Relaxed structures from a DFT study of an N vacancy near the interface of Si3N4 on Si(001)

They can include metastable forms and reference structures, such as a clean host or a free molecule. Learned potentials proposed many of the starting structures, and made any amorphous part.

A periodic cell (H18N71Si163, charge +1), relaxed in r2SCAN:
252
Lattice="11.5491 0 0 0 11.5491 0 0.5542 0.4135 28.1478" pbc="T T T"
N 6.851 3.519 0.022
Si 6.549 8.94 0.032
N 11.393 5.003 0.082
N 6.547 10.629 0.114
H 0.092 5.972 0.244
N 4.027 3.929 0.463
N 4.15 0.2 0.562
Si 9.711 0.441 0.791
Si 9.916 4.539 0.973
Si 9.71 8.452 0.96
Si 2.471 3.446 1.139
Si 5.632 3.793 1.209
Si 2.543 11.509 1.23
Si 2.81 7.721 1.335
Si 5.64 11.407 1.405
Si 5.206 7.829 1.548
Si 9.963 2.354 2.219
Si 2.123 5.66 2.353
Si 9.765 6.377 2.374
Si 5.882 5.803 2.51
Si 9.63 10.189 2.483
Si 5.987 1.913 2.575
Si 2.161 9.633 2.586
Si 2.265 1.797 2.706
Si 5.718 9.674 2.931
Si 8.032 2.16 3.728
Si 0.181 6.056 3.705
Si 0.2 2.147 3.791
Si 7.871 6.05 3.776
Si 0.096 9.884 3.773
Si 3.967 5.773 3.898
Si 7.824 9.851 3.959
Si 4.145 1.931 4.059
Si 3.843 9.74 4.226
Si 0.184 4.111 5.117
Si 7.932 4.08 5.124
Si 0.166 0.226 5.203
Si 7.897 0.273 5.236
Si 0.168 7.928 5.153
Si 4.052 3.928 5.312
Si 3.96 7.705 5.333
Si 7.857 7.889 5.252
Si 4.01 0.124 5.505
Si 9.832 4.067 6.525
Si 9.813 0.19 6.613
Si 2.067 4.04 6.571
Si 6.027 4.039 6.572
Si 2.024 7.859 6.623
Si 5.941 7.852 6.622
Si 9.812 7.87 6.568
Si 2.015 0.212 6.697
Si 6.019 0.195 6.7
Si 9.822 2.163 7.929
Si 9.823 5.957 7.95
Si 2.046 2.164 7.997
Si 5.988 2.157 7.997
Si 2.065 5.942 7.969
Si 5.98 5.938 7.977
Si 2.075 9.781 7.988
Si 5.989 9.772 8.005
Si 9.817 9.783 7.968
Si 4.016 2.173 9.307
Si 7.925 2.169 9.333
Si 4.018 5.973 9.298
Si 7.903 5.962 9.333
Si 4.024 9.792 9.323
Si 11.696 2.17 9.364
Si 11.722 5.949 9.351
Si 7.909 9.764 9.375
Si 11.725 9.764 9.371
Si 4.027 0.207 10.61
Si 7.927 0.219 10.64
Si 11.733 0.199 10.646
Si 4.008 4.088 10.695
Si 7.904 4.078 10.74
Si 4.025 7.861 10.713
Si 11.734 4.08 10.76
Si 7.898 7.832 10.764
Si 11.744 7.835 10.762
Si 5.966 0.243 11.927
Si 2.116 0.233 11.98
Si 9.839 11.72 12.021
Si 2.126 4.106 12.122
Si 5.928 4.103 12.054
Si 9.823 4.096 12.125
Si 9.825 7.804 12.14
Si 2.131 7.851 12.142
Si 5.933 7.851 12.107
Si 5.908 2.141 13.317
Si 9.882 2.113 13.349
Si 2.094 9.88 13.344
Si 6 9.892 13.282
Si 2.166 2.132 13.382
Si 9.82 9.787 13.376
Si 5.906 5.934 13.561
Si 9.836 5.934 13.632
Si 2.156 5.955 13.632
Si 7.877 2.037 14.535
Si 4.072 10.046 14.577
Si 11.816 2.114 14.729
Si 7.879 9.759 14.69
Si 11.732 9.835 14.73
Si 4.051 2.204 14.809
Si 7.826 5.872 14.932
Si 4.057 5.96 15.122
Si 11.796 5.953 15.058
Si 7.874 11.74 15.935
Si 4.153 8.249 15.979
Si 4.029 0.288 16.147
Si 7.879 3.764 16.063
Si 11.676 11.759 16.077
Si 7.78 7.888 16.164
Si 11.804 3.878 16.312
Si 11.851 8.038 16.254
Si 4.048 3.839 16.552
H 9.602 9.83 17.151
Si 9.695 0.701 17.315
Si 9.787 3.166 17.294
Si 9.746 8.342 17.32
Si 2.383 8.692 17.391
Si 6.048 11.715 17.39
Si 5.922 8.553 17.494
Si 2.027 11.777 17.459
Si 6.193 3.223 17.648
Si 1.975 3.341 18.061
N 6.101 10.158 18.193
N 2.137 10.224 18.309
N 6.295 1.564 18.453
N 2.797 7.374 18.47
N 1.694 1.613 18.565
H 11.608 7.006 18.69
N 5.663 7.422 18.788
N 9.72 3.993 18.87
N 6.663 4.338 18.936
H 6.421 6.756 18.909
H 6.83 10.128 18.917
N 4.121 5.091 19.41
Si 4.187 6.808 19.402
Si 1.346 7.201 19.386
N 11.11 9.922 19.46
Si 9.934 11.206 19.45
Si 9.792 8.754 19.624
Si 8.191 4.068 19.683
Si 11.222 4.364 19.711
Si 1.224 10.083 19.815
Si 0.81 1.382 20.086
Si 6.422 1.679 20.219
Si 5.424 4.306 20.2
Si 2.583 4.641 20.161
N 8.742 10.128 20.154
N 10.693 0.935 20.262
H 10.066 1.721 20.405
N 1.515 8.562 20.471
N 7.822 2.617 20.628
N 0.57 3.058 20.559
N 1.734 6.097 20.58
N 5.119 2.709 20.697
N 1.565 11.48 20.839
H 3.987 10.192 20.871
N 9.256 7.782 20.978
H 6.144 8.696 20.974
N 8.363 5.058 21.086
N 4.074 7.12 21.167
N 10.895 5.111 21.272
N 5.988 0.551 21.493
Si 2.463 7.559 21.463
H 6.515 5.82 21.641
Si 8.332 9.232 21.611
N 5.793 5.113 21.684
Si 9.54 6.18 21.688
N 6.608 9.208 21.723
N 3.136 4.328 21.803
N 3.986 10.375 21.876
Si 11.271 3.539 22.006
Si 8.304 3.596 21.993
Si 4.889 1.788 22.147
Si 4.273 5.676 22.206
Si 2.657 11.445 22.229
N 3.172 1.553 22.342
Si 5.69 10.56 22.279
N 9.812 2.807 22.352
H 11.559 8.741 22.491
Si 2.522 3.083 22.832
H 11.03 11.532 22.791
N 11.263 7.937 23.032
N 2.346 8.019 23.04
N 0.828 3.015 23.166
N 8.946 9.534 23.239
N 9.245 6.418 23.419
N 8 3.786 23.7
N 8.227 0.932 23.834
N 5.438 2.023 23.807
Si 9.787 8.074 23.836
N 2.096 10.802 23.79
N 10.894 11.498 23.801
Si 9.123 2.397 23.871
N 4.197 5.929 23.91
Si 1.062 7.393 23.917
N 6.045 10.811 23.987
N 1.333 5.751 24.067
H 4.441 7.893 24.19
Si 2.653 9.194 24.247
Si 9.228 11.071 24.175
Si 6.59 0.869 24.429
N 3.067 3.507 24.378
H 0.583 5.238 24.525
Si 8.375 5.306 24.479
N 4.289 8.797 24.629
Si 2.808 5.185 24.739
Si 11.992 2.72 24.806
Si 0.805 11.51 24.761
N 7.025 6.274 24.887
N 10.286 2.488 25.046
Si 5.474 5.627 25.015
Si 4.463 2.779 25.067
N 1.393 8.403 25.289
Si 5.535 9.747 25.257
N 1.299 1.461 25.506
N 10.089 8.382 25.552
N 5.224 4.126 25.79
N 11.949 4.055 25.881
N 8.81 10.827 25.851
N 9.113 4.862 26.002
N 11.898 10.688 26.137
N 6.574 0.988 26.174
Si 10.306 3.697 26.23
Si 11.664 9.012 26.248
N 3.924 1.706 26.305
N 6.975 8.823 26.271
Si 6.756 7.059 26.44
Si 8.812 9.213 26.35
N 2.797 5.328 26.478
N 4.735 10.55 26.501
N 5.175 6.512 26.565
Si 2.304 1.695 26.924
Si 5.034 0.604 26.986
H 4.01 10.018 26.965
Si 7.999 11.926 27.023
Si 1.407 4.551 27.148
Si 4.426 5.054 27.067
H 10.262 3.238 27.617
Si 8.579 5.066 27.672
N 7.785 6.566 27.68
Si 11.997 11.052 27.815
N 9.031 1.315 27.898
N 2.055 3.162 27.927
N 11.6 9.224 28.018
N 2.032 11.867 27.988
H 7.74 2.963 28.117
H 8.372 7.297 28.071
H 2.979 8.32 28.054
N 8.833 8.99 28.06

A periodic cell (H18N71Si163, net moment 1 μB), relaxed in r2SCAN:
252
Lattice="11.5491 0 0 0 11.5491 0 0.5542 0.4135 28.1478" pbc="T T T"
N 6.845 3.518 0.02
Si 6.543 8.939 0.033
N 11.385 5.004 0.076
N 6.538 10.628 0.109
H 0.091 5.97 0.247
N 4.022 3.931 0.459
N 4.146 0.204 0.558
Si 9.704 0.445 0.792
Si 9.911 4.54 0.974
Si 9.707 8.454 0.963
Si 2.466 3.449 1.138
Si 5.628 3.793 1.207
Si 2.539 11.509 1.228
Si 2.809 7.72 1.335
Si 5.635 11.408 1.403
Si 5.204 7.828 1.549
Si 9.962 2.356 2.217
Si 2.121 5.659 2.35
Si 9.765 6.377 2.372
Si 5.881 5.802 2.51
Si 9.63 10.193 2.48
Si 5.984 1.912 2.573
Si 2.163 9.636 2.583
Si 2.264 1.797 2.703
Si 5.718 9.677 2.928
Si 8.03 2.159 3.727
Si 0.181 6.056 3.705
Si 0.199 2.146 3.791
Si 7.872 6.049 3.777
Si 0.099 9.883 3.773
Si 3.967 5.772 3.896
Si 7.826 9.848 3.958
Si 4.144 1.93 4.058
Si 3.846 9.737 4.226
Si 0.188 4.109 5.115
Si 7.934 4.078 5.124
Si 0.17 0.225 5.202
Si 7.899 0.27 5.235
Si 0.172 7.927 5.15
Si 4.054 3.928 5.31
Si 3.96 7.705 5.332
Si 7.858 7.888 5.251
Si 4.014 0.124 5.504
Si 9.836 4.064 6.526
Si 9.818 0.186 6.613
Si 2.07 4.036 6.573
Si 6.029 4.037 6.575
Si 5.943 7.848 6.622
Si 2.029 7.853 6.624
Si 9.818 7.865 6.566
Si 2.021 0.207 6.699
Si 6.022 0.192 6.702
Si 9.828 2.159 7.93
Si 2.052 2.16 7.999
Si 5.993 2.156 7.999
Si 2.068 5.938 7.972
Si 5.985 5.938 7.981
Si 9.829 5.954 7.95
Si 2.08 9.774 7.99
Si 5.992 9.768 8.006
Si 9.823 9.776 7.967
Si 4.021 2.168 9.311
Si 7.932 2.165 9.335
Si 4.023 5.967 9.305
Si 7.911 5.957 9.336
Si 4.03 9.788 9.329
Si 11.703 2.164 9.368
Si 11.729 5.941 9.355
Si 0.184 9.757 9.373
Si 7.916 9.757 9.374
Si 4.033 0.204 10.618
Si 7.936 0.211 10.638
Si 11.74 0.19 10.649
Si 4.017 4.083 10.703
Si 7.914 4.075 10.745
Si 4.033 7.857 10.721
Si 11.741 4.074 10.767
Si 7.908 7.828 10.767
Si 11.751 7.827 10.767
Si 5.979 0.235 11.928
Si 2.121 0.232 11.989
Si 9.846 11.718 12.021
Si 2.134 4.098 12.13
Si 5.94 4.094 12.059
Si 9.834 4.088 12.131
Si 5.945 7.84 12.114
Si 9.835 7.797 12.147
Si 2.138 7.843 12.151
Si 5.922 2.129 13.32
Si 2.1 9.876 13.35
Si 6.01 9.885 13.284
Si 2.168 2.128 13.399
Si 9.893 2.104 13.354
Si 9.826 9.785 13.379
Si 2.165 5.945 13.646
Si 5.916 5.924 13.572
Si 9.851 5.929 13.643
Si 7.894 2.035 14.536
Si 4.082 10.029 14.578
Si 11.814 2.124 14.746
Si 7.888 9.754 14.696
Si 11.736 9.835 14.737
Si 4.07 2.183 14.8
Si 7.841 5.862 14.938
Si 4.071 5.933 15.133
Si 11.807 5.938 15.073
Si 7.887 11.739 15.936
Si 4.157 8.232 15.982
Si 4.045 0.272 16.143
Si 7.914 3.754 16.075
Si 11.687 11.762 16.086
Si 7.783 7.881 16.168
Si 11.851 8.034 16.254
Si 11.856 3.873 16.358
Si 4.075 3.79 16.565
H 9.602 9.832 17.153
Si 9.705 0.713 17.318
Si 9.818 3.183 17.316
Si 9.747 8.344 17.323
Si 2.384 8.688 17.389
Si 6.063 11.709 17.39
Si 5.924 8.546 17.497
Si 2.047 11.769 17.457
Si 6.216 3.22 17.635
Si 2.07 3.32 18.011
N 6.11 10.152 18.194
N 2.143 10.218 18.311
N 6.309 1.556 18.455
N 2.795 7.375 18.473
N 1.742 1.608 18.557
H 11.597 7.074 18.7
N 5.661 7.423 18.798
N 9.69 3.998 18.895
N 6.652 4.336 18.937
H 6.416 6.754 18.918
H 6.843 10.122 18.914
N 4.111 5.092 19.405
Si 4.181 6.804 19.402
Si 1.342 7.214 19.386
Si 9.943 11.215 19.449
N 11.113 9.926 19.469
Si 9.795 8.759 19.631
Si 8.171 4.07 19.694
Si 11.185 4.448 19.723
Si 1.229 10.091 19.816
Si 0.825 1.417 20.06
Si 2.556 4.625 20.133
N 10.71 0.962 20.235
Si 6.414 1.678 20.215
Si 5.407 4.298 20.189
N 8.75 10.139 20.164
H 10.083 1.754 20.33
N 0.564 3.107 20.527
N 1.525 8.573 20.477
N 7.801 2.622 20.642
N 1.721 6.097 20.57
N 5.098 2.699 20.683
N 1.563 11.497 20.831
H 3.975 10.171 20.879
N 9.247 7.789 20.986
H 6.142 8.7 20.972
N 8.342 5.064 21.098
N 4.068 7.114 21.169
N 10.876 5.133 21.319
N 5.98 0.551 21.494
Si 2.457 7.553 21.462
H 6.504 5.793 21.644
Si 8.328 9.24 21.612
N 5.775 5.093 21.684
Si 9.521 6.184 21.705
N 6.604 9.214 21.721
N 3.117 4.326 21.789
N 3.977 10.374 21.879
Si 11.259 3.548 21.992
Si 8.295 3.598 21.997
Si 4.88 1.789 22.14
Si 4.257 5.664 22.196
Si 2.647 11.448 22.222
N 3.166 1.553 22.345
N 9.805 2.803 22.347
Si 5.682 10.564 22.277
H 11.551 8.744 22.489
Si 2.511 3.085 22.821
H 11.021 11.543 22.791
N 11.256 7.947 23.039
N 2.34 8.016 23.041
N 0.817 3.011 23.153
N 8.937 9.539 23.244
N 9.23 6.432 23.433
N 8 3.788 23.706
N 8.221 0.935 23.837
N 5.431 2.027 23.802
Si 9.778 8.081 23.841
N 2.087 10.802 23.786
N 10.887 11.501 23.801
Si 9.122 2.398 23.866
N 4.187 5.926 23.903
Si 1.054 7.397 23.918
N 6.038 10.814 23.986
N 1.323 5.754 24.067
H 4.434 7.894 24.185
Si 2.647 9.195 24.242
Si 9.22 11.074 24.177
Si 6.583 0.873 24.426
N 3.056 3.507 24.371
H 0.572 5.239 24.519
Si 8.369 5.307 24.485
N 4.283 8.798 24.627
Si 2.798 5.186 24.734
Si 11.987 2.721 24.796
Si 0.798 11.511 24.758
N 7.015 6.27 24.89
N 10.283 2.487 25.043
Si 5.462 5.627 25.01
Si 4.452 2.78 25.06
N 1.388 8.406 25.291
Si 5.529 9.749 25.255
N 1.293 1.463 25.502
N 10.084 8.386 25.556
N 5.213 4.126 25.786
N 11.945 4.055 25.875
N 8.803 10.828 25.853
N 9.111 4.862 26.005
N 11.892 10.692 26.136
N 6.567 0.991 26.172
Si 10.304 3.695 26.228
Si 11.659 9.016 26.249
N 3.916 1.707 26.299
N 6.969 8.822 26.27
Si 6.747 7.058 26.439
Si 8.806 9.214 26.353
N 2.79 5.328 26.474
N 4.727 10.552 26.498
N 5.164 6.513 26.562
Si 2.297 1.696 26.921
Si 5.027 0.606 26.983
H 4.005 10.019 26.964
Si 7.991 11.928 27.023
Si 1.401 4.551 27.144
Si 4.418 5.055 27.064
H 10.265 3.236 27.614
Si 8.575 5.065 27.673
N 7.778 6.564 27.677
Si 11.989 11.057 27.814
N 9.022 1.317 27.898
N 2.05 3.163 27.924
N 11.594 9.228 28.017
N 2.027 11.868 27.985
H 7.738 2.963 28.119
H 8.363 7.296 28.07
H 2.979 8.319 28.054
N 8.827 8.989 28.062

A periodic cell (H18N71Si163, charge +1), relaxed in r2SCAN:
252
Lattice="11.5491 0 0 0 11.5491 0 0.5542 0.4135 28.1478" pbc="T T T"
N 6.82 3.526 0.002
N 11.362 5.035 0.043
Si 6.554 8.954 0.065
N 6.542 10.645 0.108
H 0.064 6 0.221
N 4.008 3.951 0.419
N 4.149 0.247 0.552
Si 9.696 0.467 0.795
Si 9.902 4.556 0.964
Si 9.706 8.464 0.982
Si 2.452 3.487 1.123
Si 5.606 3.807 1.192
Si 2.543 11.541 1.234
Si 2.806 7.742 1.331
Si 5.635 11.43 1.402
Si 5.201 7.836 1.555
Si 9.958 2.374 2.218
Si 2.116 5.679 2.344
Si 9.762 6.382 2.375
Si 5.875 5.805 2.507
Si 9.623 10.21 2.485
Si 5.979 1.932 2.57
Si 2.165 9.656 2.579
Si 2.263 1.829 2.693
Si 5.714 9.693 2.926
Si 8.026 2.168 3.726
Si 0.179 6.057 3.706
Si 0.199 2.152 3.788
Si 7.867 6.047 3.776
Si 0.098 9.89 3.771
Si 3.962 5.774 3.894
Si 7.821 9.853 3.959
Si 4.14 1.936 4.056
Si 3.843 9.739 4.226
Si 0.188 4.109 5.118
Si 7.933 4.078 5.128
Si 0.173 7.929 5.148
Si 0.171 0.228 5.201
Si 7.896 0.274 5.234
Si 7.856 7.887 5.248
Si 4.052 3.929 5.31
Si 3.959 7.704 5.33
Si 4.012 0.126 5.501
Si 9.836 4.055 6.527
Si 9.817 0.18 6.609
Si 2.071 4.028 6.576
Si 6.027 4.029 6.576
Si 2.03 7.846 6.625
Si 5.943 7.838 6.621
Si 9.818 7.856 6.561
Si 2.021 0.2 6.7
Si 6.02 0.185 6.7
Si 9.829 2.147 7.931
Si 9.83 5.944 7.948
Si 2.054 2.149 8.002
Si 5.994 2.144 8
Si 2.071 5.929 7.974
Si 5.985 5.926 7.98
Si 2.086 9.765 7.991
Si 5.995 9.757 8.003
Si 9.826 9.764 7.961
Si 4.024 2.147 9.315
Si 7.932 2.142 9.336
Si 4.026 5.949 9.308
Si 7.911 5.935 9.332
Si 4.038 9.771 9.331
Si 11.704 2.144 9.369
Si 11.73 5.924 9.354
Si 0.186 9.739 9.369
Si 7.921 9.734 9.369
Si 4.042 0.183 10.625
Si 7.943 0.181 10.636
Si 11.743 0.167 10.649
Si 4.024 4.06 10.704
Si 7.917 4.052 10.742
Si 4.041 7.838 10.724
Si 11.743 4.054 10.765
Si 7.91 7.802 10.764
Si 11.752 7.808 10.764
Si 5.994 0.2 11.935
Si 2.124 0.195 11.989
Si 9.85 11.686 12.023
Si 2.139 4.065 12.125
Si 5.948 4.064 12.062
Si 9.835 4.06 12.13
Si 2.141 7.815 12.145
Si 5.954 7.811 12.12
Si 9.835 7.763 12.142
Si 5.959 2.095 13.322
Si 6.009 9.851 13.299
Si 2.178 2.091 13.392
Si 9.903 2.074 13.353
Si 9.814 9.746 13.375
Si 2.091 9.838 13.355
Si 2.177 5.913 13.633
Si 5.93 5.89 13.577
Si 9.859 5.895 13.644
Si 7.924 2.027 14.564
Si 4.073 9.968 14.588
Si 11.823 2.068 14.74
Si 7.888 9.74 14.712
Si 11.717 9.768 14.733
Si 4.096 2.108 14.77
Si 7.856 5.844 14.948
Si 4.077 5.886 15.127
Si 11.827 5.878 15.06
Si 4.133 8.178 16.01
Si 7.895 11.728 15.959
Si 7.994 3.752 16.111
Si 11.655 11.698 16.067
Si 4.028 11.762 16.142
Si 7.767 7.864 16.18
Si 0.386 3.809 16.346
Si 11.833 7.956 16.254
Si 4.133 3.709 16.511
H 9.63 9.795 17.169
Si 9.737 8.301 17.326
Si 9.711 0.71 17.352
Si 9.914 3.226 17.381
Si 2.331 8.613 17.404
Si 2.005 11.656 17.427
Si 6.049 11.694 17.387
Si 5.907 8.532 17.513
Si 6.264 3.223 17.626
Si 2.175 3.091 17.922
N 6.096 10.142 18.214
N 2.093 10.142 18.319
N 6.294 1.553 18.449
N 1.706 1.463 18.534
N 2.77 7.411 18.571
N 5.651 7.431 18.849
N 9.834 4.157 18.942
N 6.691 4.355 18.941
H 6.388 6.733 18.926
H 6.874 10.11 18.887
H 11.571 7.544 18.991
N 4.087 5.093 19.36
Si 4.146 6.806 19.379
Si 1.354 7.194 19.526
N 11.087 9.885 19.526
Si 9.915 11.168 19.464
N 1.192 5.498 19.571
Si 9.795 8.696 19.633
Si 8.241 4.112 19.69
Si 1.191 10.044 19.826
Si 2.545 4.402 19.875
Si 11.317 4.552 19.874
Si 0.768 1.379 20.029
Si 6.408 1.687 20.187
Si 5.416 4.336 20.169
N 8.72 10.082 20.159
N 10.668 0.915 20.268
H 10.041 1.71 20.341
N 0.54 3.067 20.504
N 7.821 2.614 20.603
N 1.623 8.586 20.609
N 5.126 2.732 20.705
H 4.015 10.445 20.733
N 1.522 11.469 20.84
H 6.22 8.757 20.862
N 9.265 7.755 21.018
N 8.344 5.055 21.135
N 3.859 7.117 21.105
N 5.869 0.495 21.44
N 10.905 5.126 21.458
N 2.935 4.382 21.641
N 5.654 5.178 21.646
Si 2.993 8.472 21.612
Si 8.354 9.206 21.627
H 6.388 5.871 21.701
N 6.607 9.165 21.716
N 3.873 10.176 21.719
Si 9.525 6.166 21.766
Si 11.231 3.479 22.004
Si 8.294 3.569 21.993
Si 4.867 1.788 22.127
Si 4.085 5.692 22.125
Si 2.554 11.474 22.237
N 3.154 1.546 22.278
N 9.781 2.744 22.346
Si 5.723 10.521 22.274
H 11.541 8.761 22.408
Si 2.466 3.103 22.734
H 11.014 11.582 22.804
N 11.307 8.014 23.049
N 0.801 2.958 23.142
N 2.459 8.237 23.137
N 8.944 9.533 23.253
N 9.26 6.447 23.474
N 7.996 3.79 23.698
N 8.208 0.927 23.829
N 5.414 2.008 23.778
N 4.135 5.961 23.842
N 2.122 10.875 23.842
N 10.887 11.513 23.814
Si 9.106 2.395 23.881
Si 1.147 7.494 23.86
Si 9.824 8.092 23.859
N 1.369 5.835 23.965
N 6.027 10.803 23.967
Si 9.221 11.073 24.183
N 3.064 3.529 24.262
H 0.541 5.338 24.269
H 4.395 7.909 24.316
Si 6.574 0.877 24.422
Si 8.357 5.317 24.488
Si 2.668 9.291 24.45
Si 2.777 5.196 24.693
N 4.311 8.832 24.731
Si 11.976 2.748 24.796
N 6.993 6.286 24.846
Si 0.783 11.559 24.791
Si 5.43 5.656 24.943
N 10.274 2.508 25.046
Si 4.429 2.798 25.015
N 1.401 8.42 25.34
Si 5.58 9.767 25.31
N 1.275 1.506 25.528
N 10.099 8.405 25.571
N 5.19 4.151 25.719
N 11.939 4.119 25.815
N 8.796 10.836 25.853
N 9.087 4.871 26.005
N 6.565 1.01 26.158
Si 10.308 3.735 26.216
N 11.9 10.71 26.152
N 3.901 1.754 26.283
N 6.97 8.837 26.263
Si 11.656 9.033 26.281
N 2.779 5.327 26.426
Si 6.726 7.066 26.407
Si 8.808 9.223 26.364
N 5.139 6.531 26.506
N 4.732 10.61 26.496
Si 2.286 1.734 26.937
Si 7.991 0.397 27.024
Si 5.019 0.664 26.982
Si 4.41 5.066 27.02
H 4.081 10.047 27.029
Si 1.381 4.585 27.112
H 10.318 3.27 27.602
N 7.75 6.574 27.649
Si 8.551 5.076 27.672
Si 11.99 11.085 27.835
N 9.026 1.342 27.883
N 2.022 3.202 27.913
H 2.988 8.341 28.045
N 11.592 9.252 28.037
N 2.029 11.899 27.989
H 7.725 2.975 28.114
H 8.328 7.307 28.053
N 8.828 8.992 28.068
